Relaxed point defects in YLuAl2O6 (P21/m)

Each is one defect in a periodic cell, named by the atoms that it adds and removes. Nearby atoms may have rearranged, and its site needn't be the most stable one. Unless it was free, the lattice is the bulk crystal's, which may come from another functional.

One interstitial Cu atom (Al16CuLu8O48Y8, charge +1), loosely relaxed in r2SCAN:
81
Lattice="0.0103 0 10.2741 -5.3248 -7.3433 5.1224 5.3248 -7.3433 -5.1224" pbc="T T T"
Al 5.14 -7.507 -2.499
Lu 2.865 -5.505 -2.508
O 1.602 -7.038 -1.494
O 1.613 -3.993 -1.491
O 4.218 -7.036 -1.015
O 2.793 -9.209 -0.402
Al 2.679 -7.366 0.031
Y 0.383 -5.513 0.009
O 2.592 -5.514 0.488
O 1.086 -10.702 1.048
O 1.105 -7.663 1.068
O 1.104 -3.355 1.076
O 3.754 -7.711 1.558
O -1.602 -3.338 1.556
O -0.366 -12.825 2.047
O -0.129 -5.505 2.163
Al -0.048 -11.004 2.548
Lu 2.329 -9.198 2.509
Al 5.325 -7.352 2.587
Al 0.009 -7.34 2.577
Lu -2.335 -5.5 2.62
Al 0 -3.681 2.599
Lu 2.944 -5.521 2.657
O 0.127 -9.176 2.972
O 0.13 -1.88 3.066
O 1.592 -11.348 3.617
O -3.739 -6.975 3.616
O 1.579 -7.014 3.628
O 1.574 -4.027 3.631
O -1.08 -11.356 4.078
O -1.08 -7.019 4.072
O 4.221 -7.031 4.104
O -1.1 -4.026 4.113
O -2.505 -9.181 4.645
O 2.772 -9.193 4.666
Y 0.284 -12.85 5.093
Al -2.629 -11.004 5.132
Al -2.613 -7.37 5.111
Y 0.293 -5.522 5.085
Al 2.632 -10.979 5.194
Y -0.266 -9.172 5.175
Al 2.661 -7.366 5.157
Al -2.651 -3.697 5.169
Y -0.287 -1.855 5.26
O -2.695 -5.526 5.606
O 2.547 -5.511 5.595
O 1.087 -10.683 6.206
O -4.219 -7.843 6.181
O 1.114 -7.69 6.209
O 1.132 -3.321 6.206
O -1.567 -10.652 6.643
O 3.718 -7.774 6.688
O -1.535 -7.707 6.661
O -1.544 -3.358 6.733
Cu -3.919 -6.043 6.963
O -0.149 -12.842 7.326
O 0.008 -5.492 7.321
Lu -2.963 -9.19 7.628
Al -0.027 -10.98 7.679
Lu 2.338 -9.222 7.708
Al 0.037 -7.371 7.714
Al 0.115 -3.625 7.724
Lu -2.034 -5.367 8.049
O 0.196 -1.818 8.135
O 0.151 -9.182 8.162
O 1.591 -11.357 8.747
O -3.763 -6.969 8.748
O -1.137 -11.301 9.182
O -1.046 -6.985 9.245
O -0.992 -3.948 9.301
O -2.548 -9.144 9.788
Y 0.223 -12.777 9.996
Al -2.669 -10.993 10.265
Al -2.665 -7.338 10.272
Y -0.301 -1.875 10.319
Y -0.296 -9.161 10.355
O -2.751 -5.486 10.691
O -4.226 -7.643 11.32
O -1.587 -10.605 11.774
O -1.572 -7.651 11.794
Lu -2.924 -9.135 12.769

One interstitial Cu atom (Al16CuLu8O48Y8, charge +3), loosely relaxed in r2SCAN:
81
Lattice="0.0103 0 10.2741 -5.3248 -7.3433 5.1224 5.3248 -7.3433 -5.1224" pbc="T T T"
O 3.81 -7.719 -3.595
Al 5.264 -7.386 -2.498
Lu 3.008 -5.519 -2.487
O 1.569 -11.327 -1.504
O 1.617 -4.029 -1.542
O 4.215 -7.007 -1.026
O 2.784 -9.155 -0.474
Y 0.306 -12.798 -0.085
Al 2.679 -10.967 -0.052
Y 0.31 -5.475 -0.066
Al 2.652 -7.339 -0.007
O 2.56 -5.518 0.456
O 1.079 -7.644 1.013
O 1.09 -3.409 1.034
O 1.164 -10.718 1.094
O -1.552 -10.7 1.503
O -1.597 -3.31 1.544
O 3.754 -7.649 1.56
O -0.093 -12.883 2.117
O -0.19 -5.502 2.108
Lu 2.327 -9.061 2.525
Al -0.012 -7.315 2.521
Al -0.002 -11.025 2.554
Lu 3.025 -5.627 2.626
Lu -2.393 -5.493 2.635
Al -0.094 -3.7 2.566
O 0.104 -9.161 2.914
O 0.189 -1.884 3.011
O 1.598 -7.036 3.593
O 1.572 -4.128 3.616
O 1.523 -11.229 3.704
O -3.752 -7.005 3.673
O -1.088 -11.36 4.032
O -1.085 -7.016 4.019
O 4.274 -7.034 4.138
O -1.099 -4.008 4.093
O -2.51 -9.195 4.645
O 2.799 -9.164 4.695
Al -2.58 -7.353 5.035
Al -2.632 -11.038 5.067
Y -0.205 -9.238 5.108
Y 0.299 -5.529 5.066
Y 0.233 -12.789 5.165
Al 2.663 -10.983 5.208
Al 2.702 -7.345 5.161
Al 2.674 -3.721 5.209
Y -0.272 -1.813 5.21
O -2.727 -5.505 5.587
O 2.57 -5.53 5.63
O 1.12 -10.665 6.242
O 1.14 -7.679 6.179
O 1.128 -3.332 6.182
O -3.943 -7.711 6.417
O -1.401 -7.713 6.505
O -1.489 -10.789 6.563
O -1.547 -3.219 6.663
O -0.153 -5.456 7.266
O -0.079 -12.863 7.356
Lu 2.347 -9.164 7.643
Al 0.09 -7.297 7.648
Al 0.03 -11.001 7.717
Lu -2.938 -9.786 7.74
Cu -2.65 -7.347 7.692
Lu -2.351 -4.913 7.673
Al 0.124 -3.638 7.708
O 0.119 -9.142 8.156
O 0.22 -1.836 8.164
O 1.545 -6.967 8.748
O -3.892 -6.965 8.881
O -1.359 -6.97 8.968
O -1.144 -11.304 9.174
O -1.056 -3.928 9.241
O -2.571 -9.176 9.817
Y -0.272 -1.861 10.341
Y -0.277 -9.224 10.359
Al -2.717 -7.329 10.355
O -2.784 -5.484 10.742
O -4.213 -7.662 11.373
O -1.544 -7.671 11.718
Lu -2.903 -9.186 12.756
Al -5.284 -7.366 12.875

One interstitial Cu atom (Al16CuLu8O48Y8, charge -1), loosely relaxed in r2SCAN:
81
Lattice="0.0103 0 10.2741 -5.3248 -7.3433 5.1224 5.3248 -7.3433 -5.1224" pbc="T T T"
O 3.749 -7.636 -3.568
Lu 3.008 -5.518 -2.488
O 1.594 -4.045 -1.522
O 4.245 -6.998 -1.056
O 2.845 -9.18 -0.569
Y 0.282 -12.858 -0.084
Y 0.283 -5.502 -0.084
Al 2.665 -10.977 0.003
Al 2.665 -7.381 0.003
Al 2.668 -3.697 0.011
O 2.552 -5.531 0.483
O 0.878 -10.849 0.822
O 0.88 -7.511 0.825
O 1.101 -3.379 1.047
O 3.895 -7.628 1.475
Cu 1.52 -9.181 1.615
O -1.576 -3.378 1.555
O -0.133 -12.842 2.13
O -0.134 -5.516 2.129
Al 0.013 -14.658 2.572
Al 0.017 -11 2.552
Al 0.017 -7.359 2.552
Lu 2.97 -5.559 2.641
Lu -2.316 -5.497 2.635
Al 0.013 -3.7 2.572
O -0.243 -9.179 2.997
Lu 3.332 -9.179 3.049
O 0.167 -1.836 2.953
O -3.731 -6.97 3.601
O 1.578 -4.051 3.592
O 1.546 -11.378 3.658
O 1.546 -6.981 3.659
O -1.125 -11.38 4.071
O 4.193 -7.133 4.061
O -1.125 -6.978 4.071
O -1.079 -4.017 4.067
O -2.574 -9.179 4.715
O 2.641 -9.179 5.042
Y 0.272 -12.856 5.077
Al -2.656 -7.318 5.134
Y 0.272 -5.502 5.078
Al 2.644 -3.704 5.115
Al 2.615 -11.045 5.213
Y -0.284 -9.179 5.187
Al 2.615 -7.313 5.213
Y -0.251 -1.837 5.169
O -2.773 -5.484 5.606
O 2.56 -5.52 5.61
O 1.137 -3.371 6.142
O 1.038 -10.74 6.198
O -4.223 -7.636 6.17
O 1.039 -7.618 6.198
O -1.584 -10.685 6.648
O -1.584 -7.674 6.648
O -1.429 -3.387 6.598
O -0.128 -12.854 7.308
O -0.128 -5.504 7.308
Lu -2.972 -9.179 7.561
Lu 2.337 -9.179 7.57
Al 0 -11.036 7.702
Al 0 -7.322 7.702
Al 0.131 -3.707 7.651
Lu -2.355 -5.456 7.763
O 0.132 -9.179 8.102
O 0.302 -1.836 8.068
O 1.613 -11.361 8.699
O -3.747 -6.964 8.715
O 1.612 -6.997 8.7
O -1.134 -11.373 9.172
O -1.135 -6.985 9.171
O -1.132 -3.882 9.184
O -2.603 -9.179 9.726
Y -0.44 -9.179 10.227
Al -2.681 -7.311 10.238
Y -0.26 -1.835 10.425
O -2.765 -5.495 10.733
O -4.189 -7.644 11.265
O -1.621 -10.706 11.748
O -1.621 -7.652 11.748
Lu -2.796 -9.179 12.804
Al -5.194 -7.308 12.773

One interstitial Cu atom (Al16CuLu8O48Y8, charge -3), relaxed in r2SCAN:
81
Lattice="0.0103 0 10.2741 -5.3248 -7.3433 5.1224 5.3248 -7.3433 -5.1224" pbc="T T T"
O 3.75 -7.687 -3.535
Lu 2.991 -5.472 -2.446
O 4.237 -6.957 -0.97
Cu 2.097 -9.262 -0.198
Y 0.302 -12.794 0.012
Y 0.268 -5.465 -0.009
Al 2.628 -3.65 0.032
Al 2.635 -7.2 0.111
O 2.539 -5.433 0.498
O 1.049 -10.744 1.066
O 0.991 -7.455 1.142
O 1.085 -3.344 1.081
O -1.617 -10.655 1.573
O 3.747 -7.448 1.749
O -0.188 -5.507 2.106
O -0.147 -12.843 2.201
Lu 2.36 -9.151 2.398
Lu -2.384 -5.636 2.548
Al 0.007 -10.978 2.586
Al -0.011 -7.325 2.623
Al 0.013 -0.015 2.611
Lu 2.984 -5.47 2.679
Al -0.17 -3.626 2.742
O 0.186 -9.17 3.01
O 0.312 -1.788 3.014
O 1.591 -11.343 3.626
O -3.73 -7.045 3.64
O 1.625 -6.97 3.666
O 1.537 -4.042 3.676
O -1.67 -2.611 3.872
O -1.09 -11.31 4.11
O -1.092 -4.695 4.08
O -1.059 -7.187 4.155
O 4.296 -6.965 4.205
O -2.592 -9.195 4.695
O 2.858 -9.158 4.673
Al -2.405 -3.967 5.028
Y 0.325 -12.804 5.091
Al 2.692 -10.975 5.123
Y 0.41 -5.645 5.148
Al -2.677 -7.365 5.174
Al 2.735 -7.358 5.173
Al 2.624 -3.64 5.179
Y -0.335 -9.179 5.251
Y -0.431 -1.676 5.319
O -2.842 -5.594 5.709
O 2.622 -5.493 5.672
O 1.104 -10.707 6.172
O -4.248 -7.672 6.192
O 1.107 -7.655 6.182
O 1.088 -3.318 6.219
O -1.605 -10.711 6.66
O -1.614 -7.674 6.686
O -1.545 -3.461 6.658
O -0.125 -12.803 7.294
O -0.152 -5.529 7.287
Lu 2.28 -9.2 7.585
Al 0.015 -11.018 7.738
Lu -2.944 -9.214 7.654
Al 0.006 -7.334 7.74
Al 0.006 -3.686 7.693
Al 0.01 -14.619 7.787
Lu -2.333 -5.495 7.825
O -0.008 -9.179 7.951
O 0.106 -1.813 8.125
O 1.543 -6.812 8.747
O 1.592 -3.963 8.749
O 1.576 -11.565 8.754
O -3.749 -6.946 8.768
O -1.117 -11.313 9.238
O -1.104 -7.02 9.246
O -1.081 -3.996 9.195
O -2.604 -9.162 9.818
Y -0.333 -9.131 10.322
Al -2.689 -7.35 10.269
Y -0.261 -1.85 10.388
O -2.738 -5.488 10.671
O -4.212 -7.565 11.376
O -1.551 -3.348 11.737
O -1.64 -7.677 11.85
Lu -3.014 -9.175 12.785

One interstitial Cu atom (Al16CuLu8O48Y8, charge -2, atomic moments summing to 0.9 μB), loosely relaxed in r2SCAN:
81
Lattice="0.0103 0 10.2741 -5.3248 -7.3433 5.1224 5.3248 -7.3433 -5.1224" pbc="T T T"
O 3.757 -7.616 -3.571
Lu 3.037 -5.481 -2.497
O 1.593 -4.027 -1.527
O 4.253 -7.004 -1.06
O 2.824 -9.179 -0.558
Y 0.282 -12.872 -0.069
Y 0.282 -5.485 -0.068
Al 2.658 -11 -0.037
Al 2.657 -7.359 -0.036
Al 2.668 -3.708 0.027
O 2.568 -5.52 0.477
O 0.929 -10.908 0.726
O 0.929 -7.451 0.726
O 1.094 -3.417 1.059
O 3.854 -7.649 1.463
O -1.568 -3.399 1.552
Cu 1.43 -9.18 1.659
O -0.115 -12.813 2.148
O -0.116 -5.545 2.148
Al 0.013 -14.647 2.569
Al 0.058 -10.917 2.565
Al 0.058 -7.443 2.565
Lu 2.967 -5.555 2.638
Lu -2.288 -5.534 2.626
Al 0.013 -3.712 2.569
Lu 3.314 -9.179 3.021
O 0.155 -1.836 2.957
O -0.499 -9.18 3.184
O -3.732 -6.988 3.596
O 1.586 -4.043 3.587
O 1.55 -11.412 3.686
O 1.55 -6.947 3.687
O 4.187 -7.144 4.038
O -1.141 -11.404 4.092
O -1.141 -6.955 4.091
O -1.072 -4.011 4.063
O -2.644 -9.179 4.813
Y 0.286 -12.853 5.062
O 2.653 -9.179 5.053
Al -2.657 -7.307 5.149
Y 0.286 -5.504 5.062
Al 2.651 -3.69 5.111
Al 2.62 -11.047 5.213
Al 2.619 -7.312 5.213
Y -0.262 -1.836 5.171
Y -0.325 -9.179 5.291
O -2.757 -5.495 5.599
O 2.585 -5.51 5.608
O 1.12 -3.391 6.121
O 1.04 -10.755 6.19
O -4.231 -7.598 6.182
O 1.041 -7.603 6.19
O -1.471 -3.366 6.585
O -1.589 -10.693 6.677
O -1.588 -7.665 6.677
O -0.138 -12.866 7.294
O -0.137 -5.492 7.293
Lu -2.995 -9.179 7.551
Lu 2.356 -9.179 7.562
Al 0.128 -3.7 7.638
Al 0.02 -11.052 7.708
Al 0.02 -7.306 7.708
Lu -2.357 -5.46 7.76
O 0.294 -1.836 8.041
O 0.17 -9.179 8.076
O 1.646 -11.384 8.644
O 1.646 -6.974 8.645
O -3.739 -6.972 8.71
O -1.121 -11.38 9.169
O -1.122 -6.978 9.168
O -1.137 -3.871 9.161
O -2.609 -9.179 9.718
Y -0.419 -9.18 10.224
Al -2.673 -7.325 10.234
Y -0.241 -1.836 10.402
O -2.74 -5.505 10.73
O -4.205 -7.624 11.243
O -1.611 -10.696 11.74
O -1.61 -7.662 11.74
Al -5.197 -7.316 12.761
Lu -2.74 -9.179 12.873

One interstitial Cu atom (Al16CuLu8O48Y8, atomic moments summing to 0.9 μB), loosely relaxed in r2SCAN:
81
Lattice="0.0103 0 10.2741 -5.3248 -7.3433 5.1224 5.3248 -7.3433 -5.1224" pbc="T T T"
O 3.755 -7.634 -3.564
Lu 3.004 -5.51 -2.491
O 1.587 -4.035 -1.527
O 4.248 -7.001 -1.048
O 2.817 -9.179 -0.542
Y 0.287 -12.857 -0.084
Y 0.288 -5.501 -0.084
Al 2.673 -7.349 -0.026
Al 2.673 -3.687 0.001
O 2.56 -5.514 0.465
O 0.932 -10.856 0.864
O 0.933 -7.502 0.866
O 1.107 -3.371 1.053
Cu 1.51 -9.18 1.544
O 3.837 -7.649 1.485
O -1.57 -3.38 1.56
O -0.132 -12.842 2.132
O -0.132 -5.516 2.132
Al 0.015 -14.652 2.58
Al 0.007 -11.01 2.555
Al 0.007 -7.349 2.555
Lu -2.321 -5.505 2.631
Lu 2.956 -5.546 2.629
Al 0.015 -3.707 2.58
O 0.162 -1.836 2.94
O -0.09 -9.179 2.98
Lu 3.295 -9.179 3.023
O 1.572 -11.345 3.632
O -3.738 -6.98 3.596
O 1.571 -7.014 3.633
O 1.574 -4.051 3.605
O -1.111 -11.362 4.065
O 4.197 -7.142 4.065
O -1.111 -6.996 4.065
O -1.076 -4.014 4.075
O -2.566 -9.179 4.687
O 2.69 -9.179 5.036
Y 0.276 -12.84 5.075
Al -2.651 -7.328 5.124
Y 0.276 -5.518 5.075
Al -2.651 -3.666 5.096
Al 2.639 -3.7 5.125
Al 2.627 -11.045 5.212
Y -0.283 -9.179 5.179
Al 2.627 -7.313 5.212
Y -0.262 -1.836 5.153
O -2.765 -5.501 5.588
O 2.555 -5.516 5.61
O 1.048 -10.735 6.191
O -4.217 -7.644 6.177
O 1.049 -7.624 6.192
O 1.119 -3.353 6.164
O -1.583 -10.679 6.645
O -1.583 -7.68 6.644
O -1.488 -3.366 6.607
O -0.146 -12.856 7.3
O -0.145 -5.503 7.3
Lu -2.958 -9.18 7.575
Lu 2.336 -9.179 7.576
Al -0.003 -11.033 7.696
Al -0.003 -7.326 7.696
Al 0.106 -3.714 7.663
Lu -2.368 -5.469 7.752
O 0.134 -9.179 8.1
O 0.227 -1.836 8.115
O 1.609 -11.368 8.699
O -3.751 -6.965 8.727
O 1.608 -6.99 8.7
O -1.126 -11.362 9.184
O -1.126 -6.997 9.183
O -1.127 -3.873 9.188
O -2.616 -9.179 9.742
Y -0.452 -9.179 10.216
Al -2.686 -7.315 10.247
Y -0.247 -1.836 10.48
O -2.769 -5.499 10.732
O -4.205 -7.661 11.287
O -1.614 -10.689 11.759
O -1.613 -7.669 11.758
Lu -2.868 -9.179 12.781
Al -5.219 -7.301 12.786

One interstitial Cu atom (Al16CuLu8O48Y8, charge +2, atomic moments summing to 1 μB), relaxed in r2SCAN:
81
Lattice="0.0103 0 10.2741 -5.3248 -7.3433 5.1224 5.3248 -7.3433 -5.1224" pbc="T T T"
O 3.795 -7.7 -3.588
Al 5.291 -7.368 -2.508
Lu 3.004 -5.533 -2.493
O 1.58 -11.345 -1.499
O 1.607 -4.046 -1.547
O 4.205 -7.007 -1.034
O 2.791 -9.16 -0.471
Y 0.326 -12.826 -0.071
Y 0.289 -5.503 -0.083
Al 2.685 -3.706 -0.062
Al 2.681 -10.971 -0.042
Al 2.654 -7.341 -0.009
O 2.551 -5.524 0.456
O 1.082 -7.654 1.02
O 1.094 -3.405 1.034
O 1.155 -10.708 1.088
O -1.588 -3.292 1.547
O 3.754 -7.653 1.56
O -0.108 -12.861 2.116
O -0.184 -5.501 2.103
Lu 2.325 -9.07 2.525
Al -0.018 -7.317 2.525
Al -0.012 -11.013 2.55
Lu 3.031 -5.615 2.625
Lu -2.382 -5.506 2.643
Al -0.083 -3.7 2.563
O 0.105 -9.156 2.925
O 0.197 -1.875 3.011
O 1.6 -7.03 3.592
O 1.581 -4.115 3.607
O 1.525 -11.215 3.702
O -3.734 -7.006 3.655
O -1.094 -11.365 4.031
O -1.088 -7.006 4.02
O 4.273 -7.028 4.132
O -1.089 -4.007 4.095
O -2.516 -9.211 4.637
O 2.804 -9.158 4.694
Y 0.243 -12.8 5.146
Y -0.215 -9.226 5.126
Al -2.591 -7.371 5.058
Y 0.294 -5.537 5.071
Al 2.669 -10.974 5.214
Al 2.7 -7.343 5.161
Al 2.673 -3.713 5.197
Y -0.265 -1.803 5.202
O -2.717 -5.506 5.601
O 2.563 -5.523 5.624
O 1.123 -10.66 6.243
O 1.149 -7.676 6.186
O 1.118 -3.332 6.18
O -4.05 -7.696 6.325
O -1.389 -7.78 6.491
O -1.493 -10.809 6.569
O -1.553 -3.227 6.669
O -0.076 -12.869 7.347
O -0.163 -5.463 7.263
Lu 2.347 -9.149 7.646
Al 0.041 -11.014 7.723
Lu -2.936 -9.752 7.705
Cu -2.651 -7.345 7.694
Al 0.061 -7.315 7.659
Lu -2.353 -4.94 7.701
Al 0.112 -3.638 7.711
O 0.133 -9.165 8.158
O 0.215 -1.837 8.17
O 1.557 -6.984 8.74
O -3.906 -6.9 8.901
O -1.252 -6.982 9.063
O -1.13 -11.317 9.183
O -1.062 -3.933 9.242
O -2.577 -9.175 9.8
Y -0.295 -9.2 10.346
Al -2.705 -7.31 10.334
Y -0.258 -1.836 10.357
O -2.78 -5.469 10.757
O -4.208 -7.674 11.373
O -1.56 -7.673 11.738
O -1.551 -10.681 11.774
Lu -2.912 -9.175 12.751
Al -5.277 -7.365 12.87
